Relaxed structures: P-3m1 ZrS2(0001) on Fm-3m PbS(111)

8 cells of ZrS2(0001) on 6 of PbS(111), with [11-20] along [1-21]; the film is strained by −1.0% and −1.0% in the plane and +1.0% along its normal. The learned potential PET-MAD placed the film on the substrate, for up to three pairs of terminations. DFT then relaxed up to 6 Å on each side of the interface, with the rest of the substrate held and the rest of the film rigid, and the same atoms of each slab alone.

The interface (42 Pb, 106 S and 32 Zr atoms), relaxed in r2SCAN+rVV10:
180
Lattice="0 7.2804 0 -12.6099 0 0 0 0 60.48" pbc="T T F"
Pb -10.504 6.238 6.897
Pb -6.301 6.238 6.897
Pb -2.098 6.238 6.897
S -12.608 5.035 8.208
S -8.405 5.035 8.208
S -4.202 5.035 8.208
S -10.513 1.086 8.416
S -6.309 1.086 8.416
S -2.106 1.086 8.416
Pb -8.41 0.047 10.048
Pb -4.207 0.047 10.048
Pb -0.003 0.047 10.048
Pb -10.504 3.638 10.054
Pb -6.3 3.638 10.054
Pb -2.097 3.638 10.054
S -8.405 2.513 11.722
S -4.202 2.513 11.722
S 0.001 2.513 11.722
S -10.509 5.988 11.817
S -6.306 5.988 11.817
S -2.103 5.988 11.817
Pb -10.508 1.213 13.501
Pb -6.305 1.213 13.501
Pb -2.102 1.213 13.501
Pb -8.407 4.854 13.501
Pb -4.203 4.854 13.501
Pb 0 4.854 13.501
S -8.407 0 15.217
S -4.203 0 15.217
S 0 0 15.217
S -10.508 3.64 15.217
S -6.305 3.64 15.217
S -2.102 3.64 15.217
Pb -8.407 2.427 16.933
Pb -4.203 2.427 16.933
Pb 0 2.427 16.933
Pb -10.508 6.067 16.933
Pb -6.305 6.067 16.933
Pb -2.102 6.067 16.933
S -10.508 1.213 18.649
S -6.305 1.213 18.649
S -2.102 1.213 18.649
S -8.407 4.854 18.649
S -4.203 4.854 18.649
S 0 4.854 18.649
Pb -8.407 0 20.365
Pb -4.203 0 20.365
Pb 0 0 20.365
Pb -10.508 3.64 20.365
Pb -6.305 3.64 20.365
Pb -2.102 3.64 20.365
S -8.407 2.427 22.081
S -4.203 2.427 22.081
S 0 2.427 22.081
S -10.508 6.067 22.081
S -6.305 6.067 22.081
S -2.102 6.067 22.081
Pb -10.508 1.213 23.797
Pb -6.305 1.213 23.797
Pb -2.102 1.213 23.797
Pb -8.407 4.854 23.797
Pb -4.203 4.854 23.797
Pb 0 4.854 23.797
S -10.507 3.7 25.43
S -6.306 3.705 25.427
S -2.1 3.716 25.441
S -12.6 7.215 25.531
S -8.421 7.236 25.499
S -4.196 7.212 25.527
Pb -12.598 2.377 27.225
Pb -8.399 2.369 27.223
Pb -4.214 2.372 27.205
Pb -10.502 6.089 27.224
Pb -6.321 6.094 27.223
Pb -2.101 6.122 27.202
S -10.499 1.259 28.786
S -6.304 1.282 28.812
S -2.106 1.325 28.836
S -4.261 4.8 28.87
S -12.554 4.746 28.983
S -8.38 4.715 29.029
Pb -2.14 3.613 30.2
Pb -10.48 3.45 30.32
Pb -6.261 3.494 30.31
S -11.117 1.396 33.147
S -4.792 1.404 33.076
S -8.001 3.2 33.107
S -4.793 4.99 33.091
S -7.965 6.829 33.081
S -1.612 6.822 33.134
S -1.627 3.189 33.208
S -11.13 5.006 33.17
Zr -6.907 1.367 34.542
Zr -3.751 6.838 34.529
Zr -0.599 1.354 34.646
Zr -3.766 3.192 34.633
Zr -6.909 5.026 34.569
Zr -10.052 6.84 34.574
Zr -10.069 3.193 34.675
Zr -0.605 5.023 34.671
S -8.985 1.359 36.049
S -5.889 3.189 36.028
S -5.856 6.842 36.002
S -2.735 1.348 36.053
S -12.162 3.186 36.11
S -8.991 5.034 36.053
S -2.743 5.037 36.058
S -12.136 6.838 36.091
S -11.117 1.374 39.027
S -4.812 1.374 39.027
S -7.964 3.194 39.027
S -1.659 3.194 39.027
S -11.117 5.014 39.027
S -4.812 5.014 39.027
S -7.964 6.835 39.027
S -1.659 6.835 39.027
Zr -6.911 1.375 40.487
Zr -0.607 1.375 40.487
Zr -10.064 3.195 40.487
Zr -3.759 3.195 40.487
Zr -6.911 5.015 40.487
Zr -0.607 5.015 40.487
Zr -10.064 6.835 40.487
Zr -3.759 6.835 40.487
S -9.016 1.376 41.945
S -2.711 1.376 41.945
S -12.168 3.196 41.945
S -5.863 3.196 41.945
S -9.016 5.016 41.945
S -2.711 5.016 41.945
S -12.168 6.836 41.945
S -5.863 6.836 41.945
S -11.117 1.374 44.94
S -4.812 1.374 44.94
S -7.964 3.194 44.94
S -1.659 3.194 44.94
S -11.117 5.014 44.94
S -4.812 5.014 44.94
S -7.964 6.835 44.94
S -1.659 6.835 44.94
Zr -6.911 1.375 46.4
Zr -0.607 1.375 46.4
Zr -10.064 3.195 46.4
Zr -3.759 3.195 46.4
Zr -6.911 5.015 46.4
Zr -0.607 5.015 46.4
Zr -10.064 6.835 46.4
Zr -3.759 6.835 46.4
S -9.016 1.376 47.858
S -2.711 1.376 47.858
S -12.168 3.196 47.858
S -5.863 3.196 47.858
S -9.016 5.016 47.858
S -2.711 5.016 47.858
S -12.168 6.836 47.858
S -5.863 6.836 47.858
S -11.117 1.378 50.771
S -4.812 1.378 50.771
S -7.964 3.198 50.771
S -1.659 3.198 50.771
S -11.117 5.018 50.771
S -4.812 5.018 50.771
S -7.964 6.838 50.771
S -1.659 6.838 50.771
Zr -6.913 1.37 52.222
Zr -0.608 1.37 52.222
Zr -10.066 3.191 52.222
Zr -3.761 3.191 52.222
Zr -6.913 5.011 52.222
Zr -0.608 5.011 52.222
Zr -10.066 6.831 52.222
Zr -3.761 6.831 52.222
S -9.016 1.377 53.679
S -2.711 1.377 53.679
S -12.168 3.197 53.679
S -5.864 3.197 53.679
S -9.016 5.017 53.679
S -2.711 5.017 53.679
S -12.168 6.837 53.679
S -5.864 6.837 53.679

The strained slab of P-3m1 ZrS2(0001) alone (64 S and 32 Zr atoms), relaxed in r2SCAN+rVV10:
96
Lattice="0 7.2804 0 -12.6099 0 0 0 0 33.6" pbc="T T F"
S -11.11 1.383 6.558
S -4.805 1.384 6.559
S -7.959 3.202 6.559
S -1.654 3.202 6.56
S -11.11 5.021 6.559
S -4.805 5.021 6.559
S -7.958 6.843 6.558
S -1.652 6.842 6.557
Zr -6.905 1.38 8.015
Zr -0.6 1.379 8.015
Zr -10.057 3.2 8.02
Zr -3.751 3.2 8.023
Zr -6.905 5.02 8.015
Zr -0.6 5.02 8.016
Zr -10.059 6.84 8.014
Zr -3.754 6.84 8.011
S -9.006 1.383 9.47
S -2.7 1.383 9.47
S -12.16 3.204 9.47
S -5.855 3.204 9.47
S -9.006 5.025 9.469
S -2.701 5.026 9.47
S -12.158 6.844 9.469
S -5.853 6.845 9.468
S -11.107 1.374 12.391
S -4.803 1.374 12.391
S -7.955 3.194 12.391
S -1.65 3.194 12.391
S -11.107 5.014 12.391
S -4.803 5.014 12.391
S -7.955 6.834 12.391
S -1.65 6.834 12.391
Zr -6.902 1.375 13.851
Zr -0.597 1.375 13.851
Zr -10.055 3.195 13.851
Zr -3.75 3.195 13.851
Zr -6.902 5.015 13.851
Zr -0.597 5.015 13.851
Zr -10.055 6.835 13.851
Zr -3.75 6.835 13.851
S -9.006 1.375 15.309
S -2.701 1.375 15.309
S -12.159 3.196 15.309
S -5.854 3.196 15.309
S -9.006 5.016 15.309
S -2.701 5.016 15.309
S -12.159 6.836 15.309
S -5.854 6.836 15.309
S -11.107 1.374 18.304
S -4.803 1.374 18.304
S -7.955 3.194 18.304
S -1.65 3.194 18.304
S -11.107 5.014 18.304
S -4.803 5.014 18.304
S -7.955 6.834 18.304
S -1.65 6.834 18.304
Zr -6.902 1.375 19.763
Zr -0.597 1.375 19.763
Zr -10.055 3.195 19.763
Zr -3.75 3.195 19.763
Zr -6.902 5.015 19.763
Zr -0.597 5.015 19.763
Zr -10.055 6.835 19.763
Zr -3.75 6.835 19.763
S -9.006 1.375 21.222
S -2.701 1.375 21.222
S -12.159 3.196 21.222
S -5.854 3.196 21.222
S -9.006 5.016 21.222
S -2.701 5.016 21.222
S -12.159 6.836 21.222
S -5.854 6.836 21.222
S -11.107 1.377 24.135
S -4.802 1.377 24.135
S -7.955 3.197 24.135
S -1.65 3.197 24.135
S -11.107 5.018 24.135
S -4.802 5.018 24.135
S -7.955 6.838 24.135
S -1.65 6.838 24.135
Zr -6.904 1.37 25.586
Zr -0.599 1.37 25.586
Zr -10.056 3.19 25.586
Zr -3.751 3.19 25.586
Zr -6.904 5.01 25.586
Zr -0.599 5.01 25.586
Zr -10.056 6.83 25.586
Zr -3.751 6.83 25.586
S -9.007 1.376 27.043
S -2.702 1.376 27.043
S -12.159 3.196 27.043
S -5.854 3.196 27.043
S -9.007 5.017 27.043
S -2.702 5.017 27.043
S -12.159 6.837 27.043
S -5.854 6.837 27.043
